Relaxed surfaces of SiV2O4 (Fd-3m)

Miller indices refer to the conventional cell with roughly a = 8.2 Å. A slab's termination, or an adsorbate's site, needn't be the most stable one. Unless it was free, the lattice is the bulk crystal's, which may come from another functional.

A (111) slab with O added as an adsorbate (33 O, 8 Si and 16 V atoms), relaxed in r2SCAN with the first 39 atoms held:
57
Lattice="5.7985 0 0 0 10.0592 0 0 0 24.0364" pbc="T T F"
V 4.703 9.436 6.331
V 0.741 3.391 6.367
V 2.263 5.89 6.366
O 2.294 2.634 7.156
O 4.982 2.609 7.192
O 3.691 4.897 7.153
O 2.121 7.624 7.21
O 5.244 7.71 7.169
O 0.639 9.904 7.179
O 0.825 5.055 7.398
O 3.487 0.124 7.461
Si 3.639 3.357 7.75
Si 0.81 8.397 7.803
V 0.736 1.619 8.298
V 3.726 6.748 8.284
Si 3.645 0.044 9.049
Si 0.806 5.055 9.036
O 3.629 3.373 9.401
O 0.794 8.417 9.448
O 0.773 3.488 9.532
O 2.153 5.858 9.54
O 5.251 5.856 9.514
O 3.694 8.522 9.545
O 2.295 0.821 9.597
O 5.018 0.798 9.585
V 5.089 2.579 10.728
V 3.714 5.062 10.735
V 2.231 7.608 10.746
V 0.815 0.032 10.81
V 2.189 2.516 10.817
V 5.131 7.546 10.799
O 5.195 4.274 11.948
O 3.672 1.607 12.013
O 2.119 4.296 11.96
O 0.795 6.632 11.999
O 2.352 9.298 12.031
O 5.052 9.295 12.005
O 0.729 1.722 12.144
O 3.694 6.737 12.096
Si 3.702 0.039 12.482
Si 0.747 5.05 12.5
V 3.638 3.48 13.253
V 0.822 8.397 13.259
Si 3.718 6.789 13.75
Si 0.745 1.708 13.803
O 3.661 0.026 14.105
O 0.603 4.955 14.087
O 0.7 0.15 14.381
O 2.122 2.379 14.394
O 5.17 2.426 14.379
O 3.576 5.273 14.364
O 2.333 7.44 14.374
O 4.991 7.622 14.371
V 1.832 5.705 15.218
V 3.713 1.582 15.269
V 5.032 9.384 15.278
O 4.371 0.458 16.564

A (111) slab with O added as an adsorbate (33 O, 8 Si and 16 V atoms, net moment 2 μB), relaxed in r2SCAN with the first 39 atoms held:
57
Lattice="5.7985 0 0 0 10.0592 0 0 0 24.0364" pbc="T T F"
V 4.703 9.436 6.331
V 0.741 3.391 6.367
V 2.263 5.89 6.366
O 2.294 2.634 7.156
O 4.982 2.609 7.192
O 3.691 4.897 7.153
O 2.121 7.624 7.21
O 5.244 7.71 7.169
O 0.639 9.904 7.179
O 0.825 5.055 7.398
O 3.487 0.124 7.461
Si 3.639 3.357 7.75
Si 0.81 8.397 7.803
V 0.736 1.619 8.298
V 3.726 6.748 8.284
Si 3.645 0.044 9.049
Si 0.806 5.055 9.036
O 3.629 3.373 9.401
O 0.794 8.417 9.448
O 0.773 3.488 9.532
O 2.153 5.858 9.54
O 5.251 5.856 9.514
O 3.694 8.522 9.545
O 2.295 0.821 9.597
O 5.018 0.798 9.585
V 5.089 2.579 10.728
V 3.714 5.062 10.735
V 2.231 7.608 10.746
V 0.815 0.032 10.81
V 2.189 2.516 10.817
V 5.131 7.546 10.799
O 5.195 4.274 11.948
O 3.672 1.607 12.013
O 2.119 4.296 11.96
O 0.795 6.632 11.999
O 2.352 9.298 12.031
O 5.052 9.295 12.005
O 0.729 1.722 12.144
O 3.694 6.737 12.096
Si 3.705 0.039 12.516
Si 0.749 5.053 12.487
V 3.631 3.455 13.243
V 0.809 8.409 13.262
Si 3.705 6.759 13.737
Si 0.739 1.729 13.796
O 0.631 5 14.091
O 3.723 0.042 14.152
O 2.087 2.471 14.343
O 3.521 5.245 14.347
O 4.999 7.539 14.328
O 0.778 0.192 14.395
O 5.196 2.467 14.378
O 2.313 7.398 14.363
V 3.649 1.71 15.197
V 1.84 5.705 15.241
V 5.151 9.262 15.211
O 1.778 5.689 16.834

A (111) slab (32 O, 8 Si and 16 V atoms), relaxed in r2SCAN with the first 39 atoms held:
56
Lattice="5.7985 0 0 0 10.0592 0 0 0 24.0364" pbc="T T F"
V 4.703 9.436 6.331
V 0.741 3.391 6.367
V 2.263 5.89 6.366
O 2.294 2.634 7.156
O 4.982 2.609 7.192
O 3.691 4.897 7.153
O 2.121 7.624 7.21
O 5.244 7.71 7.169
O 0.639 9.904 7.179
O 0.825 5.055 7.398
O 3.487 0.124 7.461
Si 3.639 3.357 7.75
Si 0.81 8.397 7.803
V 0.736 1.619 8.298
V 3.726 6.748 8.284
Si 3.645 0.044 9.049
Si 0.806 5.055 9.036
O 3.629 3.373 9.401
O 0.794 8.417 9.448
O 0.773 3.488 9.532
O 2.153 5.858 9.54
O 5.251 5.856 9.514
O 3.694 8.522 9.545
O 2.295 0.821 9.597
O 5.018 0.798 9.585
V 5.089 2.579 10.728
V 3.714 5.062 10.735
V 2.231 7.608 10.746
V 0.815 0.032 10.81
V 2.189 2.516 10.817
V 5.131 7.546 10.799
O 5.195 4.274 11.948
O 3.672 1.607 12.013
O 2.119 4.296 11.96
O 0.795 6.632 11.999
O 2.352 9.298 12.031
O 5.052 9.295 12.005
O 0.729 1.722 12.144
O 3.694 6.737 12.096
Si 3.705 0.039 12.508
Si 0.745 5.051 12.496
V 3.636 3.475 13.247
V 0.827 8.406 13.26
Si 3.709 6.756 13.742
Si 0.741 1.738 13.794
O 3.724 0.04 14.146
O 0.587 4.97 14.084
O 5.021 7.53 14.335
O 0.792 0.198 14.392
O 2.083 2.485 14.352
O 5.194 2.46 14.388
O 3.539 5.25 14.366
O 2.345 7.444 14.376
V 3.642 1.704 15.178
V 1.804 5.718 15.213
V 5.162 9.264 15.178
